Relaxed structures: P4/mmm FePt(001) on Pnnm RuP2(101)

5 cells of FePt(001) on 1 of RuP2(101), with [2-10] along [10-1]; the film is strained by −3.4% and −3.8% in the plane and +4.0% along its normal. The learned potential PET-MAD placed the film on the substrate, for up to three pairs of terminations. DFT then relaxed up to 6 Å on each side of the interface, with the rest of the substrate held and the rest of the film rigid, and the same atoms of each slab alone.

The interface (20 Fe, 36 P, 20 Pt and 18 Ru atoms), relaxed in r2SCAN+rVV10:
94
Lattice="5.8654 0 0 0 5.8914 0 0 0 50.4" pbc="T T F"
P 4.821 3.719 7.2
P 1.887 5.123 7.195
Ru 2.664 3.01 7.605
Ru 5.599 5.83 7.603
P 3.401 0.756 7.71
P 0.467 2.193 7.712
P 3.39 3.682 9.604
P 0.46 5.158 9.604
Ru 4.109 0.007 10.029
Ru 1.174 2.941 10.03
P 1.914 0.751 10.403
P 4.843 2.196 10.404
P 1.951 3.69 12.101
P 4.884 5.147 12.101
Ru 2.672 0 12.509
Ru 5.605 2.946 12.509
P 0.46 0.744 12.916
P 3.392 2.201 12.916
P 0.528 3.69 14.615
P 3.461 5.147 14.615
Ru 1.249 0 15.023
Ru 4.182 2.946 15.023
P 4.902 0.744 15.431
P 1.97 2.201 15.431
P 4.971 3.69 17.129
P 2.038 5.147 17.129
Ru 5.692 0 17.537
Ru 2.759 2.946 17.537
P 3.479 0.744 17.945
P 0.547 2.201 17.945
P 3.548 3.69 19.643
P 0.615 5.147 19.643
Ru 4.269 0 20.051
Ru 1.336 2.946 20.051
P 2.057 0.744 20.459
P 4.989 2.201 20.459
P 2.125 3.69 22.158
P 5.058 5.147 22.158
Ru 2.846 0 22.566
Ru 5.779 2.946 22.566
P 0.634 0.744 22.973
P 3.566 2.201 22.973
P 0.7 3.695 24.66
P 3.627 5.143 24.666
Ru 4.363 2.941 25.079
Ru 1.413 5.887 25.07
P 5.081 0.738 25.471
P 2.15 2.21 25.474
P 5.057 3.71 27.241
P 2.13 5.137 27.243
Ru 2.886 2.956 27.557
Ru 5.801 5.856 27.555
P 3.609 0.75 27.923
P 0.709 2.197 28.069
Fe 4.996 3.082 29.697
Fe 1.471 4.239 29.651
Fe 2.619 1.86 29.845
Fe 3.901 5.346 29.777
Fe 0.297 0.758 29.889
Pt 3.242 3.64 31.643
Pt 2.079 0.091 31.662
Pt 4.409 1.293 31.709
Pt 0.891 2.479 31.724
Pt 5.599 4.818 31.671
Fe 0.315 0.689 33.615
Fe 2.645 1.871 33.62
Fe 4.986 3.062 33.621
Fe 1.496 4.238 33.624
Fe 3.833 5.409 33.614
Pt 2.068 0.108 35.544
Pt 4.414 1.286 35.544
Pt 0.894 2.465 35.544
Pt 3.241 3.643 35.544
Pt 5.587 4.821 35.544
Fe 0.308 0.697 37.472
Fe 2.654 1.876 37.472
Fe 5 3.054 37.472
Fe 1.481 4.232 37.472
Fe 3.827 5.411 37.472
Pt 2.068 0.108 39.4
Pt 4.414 1.286 39.4
Pt 0.894 2.465 39.4
Pt 3.241 3.643 39.4
Pt 5.587 4.821 39.4
Fe 0.308 0.697 41.329
Fe 2.654 1.876 41.329
Fe 5 3.054 41.329
Fe 1.481 4.232 41.329
Fe 3.827 5.411 41.329
Pt 2.068 0.108 43.257
Pt 4.414 1.286 43.257
Pt 0.894 2.465 43.257
Pt 3.241 3.643 43.257
Pt 5.587 4.821 43.257

The strained slab of P4/mmm FePt(001) alone (20 Fe and 20 Pt atoms), relaxed in r2SCAN+rVV10:
40
Lattice="5.8654 0 0 0 5.8914 0 0 0 26.88" pbc="T T F"
Fe 0.229 0.697 6.705
Fe 2.575 1.875 6.705
Fe 4.921 3.054 6.705
Fe 1.402 4.232 6.705
Fe 3.748 5.41 6.705
Pt 1.989 0.108 8.608
Pt 4.335 1.286 8.608
Pt 0.816 2.465 8.608
Pt 3.162 3.643 8.608
Pt 5.508 4.821 8.608
Fe 0.229 0.697 10.551
Fe 2.575 1.876 10.551
Fe 4.921 3.054 10.551
Fe 1.402 4.232 10.551
Fe 3.748 5.41 10.551
Pt 1.989 0.108 12.476
Pt 4.335 1.286 12.476
Pt 0.816 2.465 12.476
Pt 3.162 3.643 12.476
Pt 5.508 4.821 12.476
Fe 0.229 0.697 14.404
Fe 2.575 1.876 14.404
Fe 4.921 3.054 14.404
Fe 1.402 4.232 14.404
Fe 3.748 5.41 14.404
Pt 1.989 0.108 16.332
Pt 4.335 1.286 16.332
Pt 0.816 2.465 16.332
Pt 3.162 3.643 16.332
Pt 5.508 4.821 16.332
Fe 0.229 0.697 18.26
Fe 2.575 1.876 18.26
Fe 4.921 3.054 18.26
Fe 1.402 4.232 18.26
Fe 3.748 5.41 18.26
Pt 1.989 0.108 20.188
Pt 4.335 1.286 20.188
Pt 0.816 2.465 20.188
Pt 3.162 3.643 20.188
Pt 5.508 4.821 20.188
